Relaxed structures: amorphous Ge7Te86Se7

A learned potential made each cell by melting and quenching, and DFT then relaxed it at 0 K.

A cell of the glass, with its volume free (7 Ge, 7 Se and 86 Te atoms), relaxed in r2SCAN+rVV10:
100
Lattice="15.2704 0 0 0 15.2704 0 0 0 15.2704" pbc="T T T"
Te 10.559 10.442 0.024
Te 11.908 3.724 0.444
Te 9.103 8.144 0.795
Se 1.876 3.632 0.901
Te 0.887 11.755 0.946
Te 8.095 3.081 1.289
Te 5.71 0.844 1.371
Te 15.169 5.714 1.442
Te 5.14 11.588 1.35
Te 12.955 7.527 1.753
Te 3.129 14.913 1.758
Te 11.14 14.031 1.896
Te 8.72 12.606 1.958
Ge 4.316 7.244 2.078
Te 5.742 3.437 2.724
Te 13.965 1.271 2.913
Te 6.919 6.625 3
Te 7.786 9.299 3.321
Te 13.169 10.298 3.273
Te 2.498 3.553 3.356
Te 4.011 9.628 3.386
Te 1.1 9.918 3.423
Te 11.366 6.117 3.588
Te 7.346 14.207 3.844
Te 9.727 0.824 4.021
Te 2.868 6.214 4.138
Te 14.935 14.275 4.133
Te 3.837 13.64 4.213
Te 12.308 12.713 4.529
Te 12.265 2.111 4.907
Te 9.936 10.897 4.967
Te 13.35 5.01 5.18
Te 1.929 0.256 5.588
Te 4.849 1.049 5.676
Te 7.947 2.335 5.669
Te 6.132 6.179 5.9
Te 14.787 7.4 5.946
Te 1.666 11.631 5.938
Te 12.554 8.969 5.983
Te 8.158 12.6 6.162
Te 8.683 5.362 6.622
Te 1.203 4.181 6.732
Te 5.612 10.373 6.723
Te 9.062 8.151 7.251
Te 0.122 1.764 7.399
Te 4.723 3.325 7.408
Te 12.52 15.006 7.421
Te 3.522 8.699 7.603
Te 14.994 10.478 7.651
Te 5.747 14.528 7.82
Te 8.434 0.791 8.072
Te 2.441 13.519 8.196
Te 11.084 1.947 8.437
Te 4.972 6.625 8.682
Te 11.389 8.237 8.675
Te 11.375 12.798 8.658
Te 7.409 10.266 8.844
Ge 0.809 4.838 9.261
Te 3.637 1.785 9.475
Te 13.565 4.003 9.55
Se 0.695 7.19 9.507
Te 0.53 11.801 9.97
Te 9.48 4.837 10.13
Te 3.56 11.99 10.218
Te 6.501 12.763 10.186
Te 7.121 3.395 10.447
Te 8.975 14.613 10.697
Te 15.136 0.2 10.806
Se 13.862 10.057 10.825
Te 2.657 3.92 10.897
Ge 12.166 11.687 10.906
Te 10.075 10.109 11.143
Te 4.481 8.211 11.397
Ge 13.985 2.409 11.552
Se 11.777 1.663 12.049
Te 1.121 7.063 12.072
Te 7.995 1.467 12.224
Te 6.767 7.374 12.643
Te 10.435 4.588 12.747
Te 4.573 14.331 12.809
Te 13.655 7.1 12.921
Se 12.171 13.028 12.88
Ge 14.269 14.169 12.923
Te 8.995 11.515 13.312
Se 15.257 3.326 13.367
Te 10.42 7.252 13.499
Te 1.146 12.894 13.534
Te 4.721 2.423 13.591
Te 3.572 9.739 13.738
Te 2.55 0.604 13.996
Te 7.206 4.82 14.277
Ge 12.022 1.431 14.402
Ge 13.902 4.951 14.486
Te 6.42 13.709 14.797
Se 13.968 0.148 14.939
Te 9.864 0.16 14.947
Te 14.946 9.587 14.932
Te 4.454 4.788 15.029
Te 6.062 9.377 14.984
Te 1.796 7.79 15.249

A cell of the glass, with its volume free (7 Ge, 7 Se and 86 Te atoms), relaxed in r2SCAN+rVV10:
100
Lattice="15.3572 0 0 0 15.3572 0 0 0 15.3572" pbc="T T T"
Te 10.627 8.089 0.054
Te 2.772 6.358 0.165
Te 6.84 10.428 0.468
Te 0.36 8.36 1.339
Te 1.717 4.273 1.729
Te 9.675 11.924 1.714
Te 5.371 14.235 1.688
Te 7.526 2.4 1.803
Ge 13.31 2.864 1.769
Te 8.442 14.434 1.909
Te 6.254 7.01 2.057
Te 2.768 10.137 2.116
Te 12.825 5.4 2.314
Te 2.575 14.858 2.465
Te 0.618 12.845 2.568
Te 13.461 10.389 2.674
Te 11.489 1.259 2.753
Te 10.596 8.491 2.783
Te 0.077 1.774 2.878
Te 9.791 3.502 2.895
Te 8.531 6.615 3.547
Te 5.042 11.287 3.574
Te 12.245 12.82 3.604
Te 8.165 12.633 4.469
Se 4.309 2.564 4.616
Te 2.42 6.295 4.734
Te 6.326 4.094 4.833
Te 14.617 13.506 4.91
Se 14.529 5.293 4.967
Ge 14.763 2.889 5.12
Te 4.976 7.283 5.226
Te 13.866 9.209 5.153
Te 8.375 1.214 5.597
Te 1.237 10.002 5.722
Te 9.982 14.289 5.763
Te 12.455 1.987 5.914
Ge 2.926 3.984 5.933
Te 4.428 9.978 5.931
Te 5.266 13.843 5.851
Se 10.864 5.771 6.126
Te 10.567 9.865 6.18
Te 2.476 14.18 6.31
Se 1.15 2.582 6.729
Ge 13.064 5.339 6.93
Te 8.03 9.191 7.1
Te 6.388 0.576 7.425
Ge 11.107 7.694 7.565
Te 6.744 4.321 7.676
Te 1.666 11.959 7.705
Te 12.51 12.604 8.037
Se 13.379 7.309 8.245
Te 4.025 4.308 8.28
Te 13.225 3.192 8.358
Te 1.612 7.827 8.439
Te 7.417 11.584 8.634
Te 4.298 8.156 8.97
Te 13.912 14.763 8.981
Te 3.419 0.674 9.195
Te 9.895 3.752 9.481
Te 9.36 7.57 9.529
Te 9.948 0.919 9.59
Te 13.636 10.567 9.619
Te 0.766 5.572 9.808
Te 9.648 11.554 10.221
Te 3.821 13.533 10.37
Te 6.555 13.752 10.761
Te 7.449 4.497 10.873
Te 12.233 0.4 11.054
Te 6.934 1.659 11.188
Te 4.468 9.814 11.179
Te 4.181 1.85 11.624
Te 11.972 4.314 11.559
Te 0.538 13.239 11.73
Te 10.925 6.903 11.835
Te 15.043 7.229 11.845
Te 4.581 5.6 11.931
Te 13.362 11.862 11.991
Te 0.511 0.794 12.285
Te 8.794 10.126 12.44
Te 1.305 3.662 12.699
Te 6.009 7.948 12.722
Te 1.455 9.589 12.918
Te 6.612 12.002 13.438
Te 14.236 5.065 13.619
Te 1.935 12.216 13.898
Te 8.731 14.943 14.232
Te 11.099 1.153 14.296
Te 5.191 14.457 14.337
Te 7.885 2.32 14.377
Te 14.45 9.342 14.414
Ge 4.777 5.002 14.5
Te 10.942 12.349 14.478
Se 13.695 2.472 14.838
Se 4.52 2.643 14.834
Te 12.81 14.321 14.935
Ge 2.1 2.705 15.045
Te 7.233 5.883 15
Te 1.413 0.156 15.078
Te 4.349 9.476 15.132
Te 11.415 5.416 15.214

A cell of the glass, with its volume free (7 Ge, 7 Se and 86 Te atoms), relaxed in r2SCAN+rVV10:
100
Lattice="15.3197 0 0 0 15.3197 0 0 0 15.3197" pbc="T T T"
Te 5.022 7.031 0.091
Te 5.165 14.139 0.486
Te 0.718 6.462 0.665
Te 11.523 11.131 0.68
Te 8.398 8.324 0.819
Te 8.719 11.064 0.823
Te 12.551 2.544 1.041
Te 2.545 2.29 1.173
Te 2.169 11.459 1.22
Te 8.252 14.824 1.287
Te 11.077 14.268 1.361
Te 2.453 14.844 1.359
Te 14.72 14.805 2.025
Te 4.849 12.002 2.182
Te 5.683 4.67 2.263
Te 13.529 8.236 2.308
Te 14.545 3.866 2.396
Te 14.881 12.07 2.368
Te 5.35 8.375 3.435
Te 10.456 5.586 3.498
Te 2.856 2.375 3.972
Te 7.356 6.457 4.054
Te 5.658 2.638 4.154
Te 11.141 8.435 4.191
Te 2.497 5.393 4.35
Te 2.06 8.358 4.313
Te 12.915 4.6 4.566
Te 14.62 0.343 4.727
Te 9.066 2.984 4.706
Te 8.234 0.259 4.771
Te 12.113 1.656 4.823
Te 12.029 11.223 4.8
Te 14.676 7.993 4.93
Te 8.045 11.062 5.009
Te 4.86 14.067 4.953
Te 10.691 14.298 4.957
Te 2.352 12.879 5.132
Te 5.288 9.828 5.813
Te 8.715 8.449 5.972
Te 14.375 10.572 6.283
Te 0.755 4.875 6.428
Te 4.615 0.764 6.836
Te 3.147 8.248 7.209
Te 1.932 14.603 7.31
Te 7.907 12.2 7.639
Te 10.938 13.209 7.629
Se 14.712 2.069 7.66
Se 4.681 4.594 7.74
Te 7.787 5.746 7.713
Te 11.729 5.983 7.748
Te 14.596 13.392 7.687
Te 9.121 3.313 7.753
Te 5.061 12.091 8.069
Ge 2.398 4.136 8.394
Te 1.402 10.039 8.413
Se 11.681 9.905 8.46
Te 12.688 1.775 9.154
Ge 12.704 7.887 9.236
Te 1.392 1.825 9.287
Te 9.91 15.234 9.294
Se 4.696 8.223 9.468
Te 5.482 14.949 9.488
Ge 12.193 4.273 9.673
Te 15.253 7.586 9.739
Ge 4.65 5.895 9.77
Te 7.828 9.183 10.21
Ge 8.705 6.239 10.271
Te 6.178 2.288 10.359
Te 14.267 13.979 10.447
Se 2.472 5.275 10.521
Ge 10.376 9.747 10.47
Te 7.898 13.705 10.476
Te 9.874 3.56 10.701
Te 2.099 12.913 10.847
Te 4.682 11.609 10.969
Te 14.205 5.13 11.062
Se 11.408 7.671 11.312
Te 6.422 5.296 11.578
Te 13.727 11.477 11.699
Te 10.98 11.723 12.076
Te 1.97 9.184 12.664
Te 5.534 1.097 12.78
Te 2.552 1.603 12.924
Te 14.81 2.221 12.936
Ge 5.297 7.94 12.887
Te 7.997 8.507 13.147
Te 13.52 8.528 13.08
Te 2.184 14.181 13.331
Te 7.645 11.51 13.548
Te 14.14 14.946 13.655
Te 4.161 10.495 13.758
Te 12.3 4 14.039
Te 11.334 14.918 13.97
Se 8.095 14.225 14.114
Te 9.737 5.302 14.407
Te 2.834 5.58 14.48
Te 0.384 9.143 14.935
Te 6.103 2.926 15.089
Te 11.577 8.345 15.117
Te 8.824 2.762 15.264

A cell of the glass, with its volume free (7 Ge, 7 Se and 86 Te atoms), relaxed in r2SCAN+rVV10:
100
Lattice="15.3696 0 0 0 15.3696 0 0 0 15.3696" pbc="T T T"
Te 4.836 13.171 0.148
Te 11.318 6.466 0.413
Se 4.774 3.413 0.676
Te 13.13 11.529 0.742
Te 8.592 4.447 0.766
Te 13.747 7.703 0.846
Te 2.172 9.479 0.978
Te 10.55 14.332 1.113
Te 7.037 6.686 1.238
Te 7.72 0.345 1.497
Te 12.729 2.922 1.608
Te 1.964 6.324 1.945
Te 11.196 10.269 2.195
Te 9.153 12.247 2.256
Te 1.387 13.622 2.272
Te 5.241 1.689 2.465
Te 5.41 9.585 2.692
Te 4.683 12.281 2.745
Te 1.752 1.851 2.849
Te 14.78 5.729 2.829
Te 14.199 14.496 3.048
Te 11.349 4.859 3.134
Te 11.292 0.575 3.619
Te 5.943 5.775 3.833
Te 7.914 9.542 3.921
Te 15.195 10.029 4.342
Te 2.64 3.956 4.369
Te 7.395 2.909 4.455
Te 15.141 1.195 4.739
Te 7.495 0.165 5.021
Te 8.203 6.289 5.434
Te 12.197 12.385 5.394
Te 1.872 8.517 5.473
Te 11.154 3.322 5.556
Te 3.83 10.596 5.636
Te 3.995 15.18 5.632
Te 10.114 14.598 5.738
Te 15.178 6.023 5.755
Te 12.902 7.626 5.888
Te 1.495 14.09 6.214
Te 10.544 10.507 6.51
Te 3.491 2.335 6.638
Te 14.656 11.663 6.614
Te 7.304 9.154 6.702
Te 6.884 11.958 6.899
Te 7.3 4.144 7.084
Te 11.246 5.682 7.118
Te 4.374 7.013 7.235
Te 13.134 0.976 7.489
Te 2.483 11.82 7.739
Te 15.192 2.699 8.104
Te 9.205 12.261 8.425
Te 6.614 1.208 8.454
Te 2.989 4.975 8.54
Te 0.684 6.562 8.662
Te 14.275 14.112 8.819
Te 13.927 9.606 8.949
Te 3.848 8.643 9.43
Te 4.942 12.646 9.421
Te 9.851 3.809 9.5
Te 2.595 0.512 9.875
Te 14.105 4.708 9.87
Te 7.477 6.481 9.86
Te 6.558 9.129 9.988
Te 8.845 1.259 10.088
Te 10.681 7.335 10.258
Te 4.793 2.077 10.439
Te 11.898 14.09 10.374
Te 7.325 13.746 10.624
Te 15.223 11.372 10.656
Te 12.001 2.81 11.045
Te 13.315 7.728 11.136
Te 9.804 9.906 11.112
Te 3.109 13.582 11.333
Se 2.308 3.623 11.821
Te 12.97 12.249 12.186
Te 14.579 0.855 12.373
Ge 8.357 5.69 12.361
Se 6.263 4.335 12.635
Te 3.943 10.238 12.73
Se 0.953 7.37 12.777
Te 8.219 12.157 12.778
Te 10.339 13.808 13.295
Ge 1.18 2.213 13.424
Te 11.895 4.749 13.407
Ge 2.043 5.352 13.453
Te 7.438 7.901 13.742
Te 9.946 9.179 13.818
Se 0.845 12.536 13.894
Ge 2.742 8.343 14.031
Te 13.316 9.666 13.978
Te 7.248 0.77 14.158
Se 4.07 6.378 14.224
Se 2.706 0.585 14.362
Ge 6.768 3.258 14.652
Te 11.049 2.5 14.822
Ge 2.878 11.548 14.761
Te 14.008 0.265 15.048
Ge 1.007 14.511 15.212
Te 0.804 4.018 15.277

A cell of the glass, with its volume free (7 Ge, 7 Se and 86 Te atoms), relaxed in r2SCAN+rVV10:
100
Lattice="15.3805 0 0 0 15.3805 0 0 0 15.3805" pbc="T T T"
Te 11.558 11.999 0.073
Te 9.197 9.308 0.194
Te 12.57 14.615 0.226
Te 5.425 12.662 0.321
Se 5.199 15.167 0.977
Te 2.678 2.042 1.076
Te 1.586 4.578 1.152
Te 7.816 0.649 1.353
Te 10.762 1.709 1.709
Te 14.253 6.906 1.743
Te 12.429 8.924 2.021
Te 5.695 4.983 2.075
Te 0.458 0.72 2.19
Te 9.998 4.368 2.214
Te 9.207 7.798 2.52
Te 14.424 11.073 2.587
Te 1.806 12.348 2.662
Ge 14.347 3.07 2.805
Te 6.473 7.442 3.083
Te 7.98 11.318 3.193
Te 5.226 11.752 3.17
Te 1.625 7.705 3.504
Te 13.017 14.028 3.547
Te 9.006 14.082 3.754
Te 7.001 3.234 3.856
Te 11.894 5.197 4.085
Te 4.987 14.561 4.147
Te 12.564 1.331 4.318
Se 1.281 0.027 4.548
Se 0.342 3.833 4.673
Ge 14.698 10.049 5.057
Te 4.747 2.185 5.189
Te 9.438 1.187 5.307
Te 14.987 7.474 5.364
Te 3.658 8.117 5.389
Ge 0.517 1.855 5.928
Te 1.498 11.262 5.88
Te 3.808 5.384 6.036
Te 12.383 10.826 5.951
Te 9.607 13.098 6.368
Te 9.601 8.198 6.476
Te 7.79 10.989 6.477
Te 13.427 13.308 6.525
Te 10.91 5.618 6.635
Te 7.047 7.155 6.592
Se 13.733 1.243 6.741
Te 4.684 14.107 6.886
Te 7.807 0.307 7.329
Te 1.969 14.392 7.456
Te 6.357 2.71 7.554
Te 2.213 1.807 7.922
Te 4.41 11.144 8.235
Te 10.948 2.749 8.374
Te 0.543 10.378 8.376
Te 3.177 5.07 8.71
Te 0.33 5.481 8.877
Te 3.815 8.495 8.884
Te 7.013 11.601 9.189
Te 14.18 12.366 9.256
Te 6.734 7.111 9.384
Te 10.823 9.505 9.646
Te 10.209 12.187 9.677
Te 11.218 0.393 9.939
Te 8.592 3.29 9.852
Te 4.923 1.066 10.039
Te 9.22 5.985 10.016
Te 12.953 7.093 10.125
Se 14.851 1.62 10.585
Te 8.678 15.2 10.92
Ge 15.115 3.987 10.973
Te 0.404 8.141 11.058
Te 5.547 3.67 11.286
Te 1.623 14.234 11.364
Te 3.263 8.474 11.642
Te 2.674 11.578 11.813
Te 12.824 4.933 11.856
Te 15.145 10.765 12.101
Te 11.986 9.609 12.162
Se 1.613 4.233 12.436
Te 5.487 12.751 12.548
Te 3.864 0.306 12.571
Te 6.512 10.114 12.608
Te 10.9 12.181 12.621
Ge 14.176 1.068 12.823
Te 6.184 6.254 12.911
Te 11.721 0.205 13.038
Ge 8.776 1.507 13.095
Te 6.073 2.194 13.594
Te 0.113 14.39 13.748
Te 10.044 7.266 13.832
Se 13.821 2.92 14.337
Ge 0.189 4.636 14.302
Te 15.056 7.252 14.426
Te 8.279 5.285 14.488
Te 8.521 14.601 14.455
Te 4.027 5.735 14.659
Te 14.931 10.561 15.022
Te 3.126 8.519 15.172
Te 5.825 9.354 15.231
Te 2.218 11.558 15.378

A cell of the glass, with its volume free (7 Ge, 7 Se and 86 Te atoms), relaxed in r2SCAN+rVV10:
100
Lattice="15.3385 0 0 0 15.3385 0 0 0 15.3385" pbc="T T T"
Te 0.598 12.14 0.021
Ge 4.387 11.259 0.071
Te 0.271 1.546 0.472
Te 13.042 8.967 0.629
Te 12.817 14.595 0.843
Te 10.828 12.595 0.896
Te 2.252 10.025 0.999
Te 3.384 3.322 1.445
Te 8.195 10.156 1.372
Te 12.842 4.25 1.593
Se 5.177 12.802 1.717
Te 10.108 3.741 1.808
Te 9.008 6.302 1.802
Te 5.969 4.167 1.97
Te 4.414 7.76 2.113
Te 7.322 1.691 2.179
Te 2.065 0.105 2.329
Te 0.705 5.782 2.372
Te 8.988 14.178 2.486
Ge 6.509 11.279 3.025
Te 0.093 13.478 3.203
Te 13.755 7.132 3.261
Te 11.401 0.568 3.469
Te 13.371 11.2 3.593
Te 2.42 2.403 3.892
Se 13.627 1.974 4.047
Te 2.84 6.494 4.088
Te 0.012 9.323 4.103
Te 10.964 9.063 4.263
Te 4.999 9.655 4.398
Te 7.829 12.747 4.727
Te 9.568 6.912 5.31
Te 1.467 12.044 5.411
Te 3.718 13.983 5.39
Te 8.284 3.528 5.517
Te 11.395 4.807 5.507
Te 14.757 0.26 5.633
Te 9.559 1.013 5.724
Te 5.822 6.267 5.659
Se 5.749 0.525 5.831
Te 5.453 3.436 5.966
Te 12.586 12.185 6.339
Te 15.202 4.456 6.514
Te 5.794 11.525 6.674
Te 12.076 9.551 6.905
Te 2.608 9.794 7.337
Ge 0.126 2.016 7.439
Te 7.648 9.611 7.548
Te 11.797 1.301 7.636
Ge 2.752 14.84 7.695
Te 2.139 5.424 7.754
Se 2.449 1.854 7.953
Te 5.724 7.686 8.118
Te 0.35 8.266 8.099
Te 0.564 13.453 8.06
Ge 6.006 0.541 8.194
Ge 11.272 4.974 8.151
Te 9.414 6.729 8.61
Se 8.174 14.895 8.593
Te 5.731 3.009 9.046
Te 11.181 13.165 9.006
Te 13.587 5.682 9.25
Se 4.494 14.366 9.25
Te 10.262 2.887 9.416
Te 14.112 10.173 9.359
Te 14.062 1.808 9.691
Te 10.43 10.623 9.713
Te 3.136 11.101 9.735
Se 7.591 13.711 10.542
Te 1.493 4.98 10.596
Te 15.271 14.821 10.611
Te 3.473 7.081 10.78
Te 5.186 9.594 10.817
Te 9.391 5.47 11.103
Te 6.465 6.152 11.334
Te 12.309 7.091 11.41
Te 5.807 1.575 11.617
Te 2.144 1.421 11.871
Te 14.591 8.692 11.876
Te 8.75 10.885 11.972
Te 11.349 14.57 12.198
Te 8.417 2.068 12.355
Ge 8.731 14.82 12.366
Te 1.356 11.572 12.693
Te 4.009 3.345 13.012
Te 14.537 3.236 13.248
Te 3.879 12.673 13.177
Te 2.771 7.773 13.411
Te 10.495 9.464 13.561
Te 1.532 5.139 13.668
Te 6.27 5.26 13.991
Te 12.687 11.112 14.146
Te 1.873 15.227 14.134
Te 12.776 5.099 14.225
Te 11.516 0.939 14.395
Te 8.677 6.694 14.431
Te 7.37 13.829 14.423
Te 15.061 7.471 14.59
Te 6.205 9.371 14.945
Te 5.979 0.695 15.206
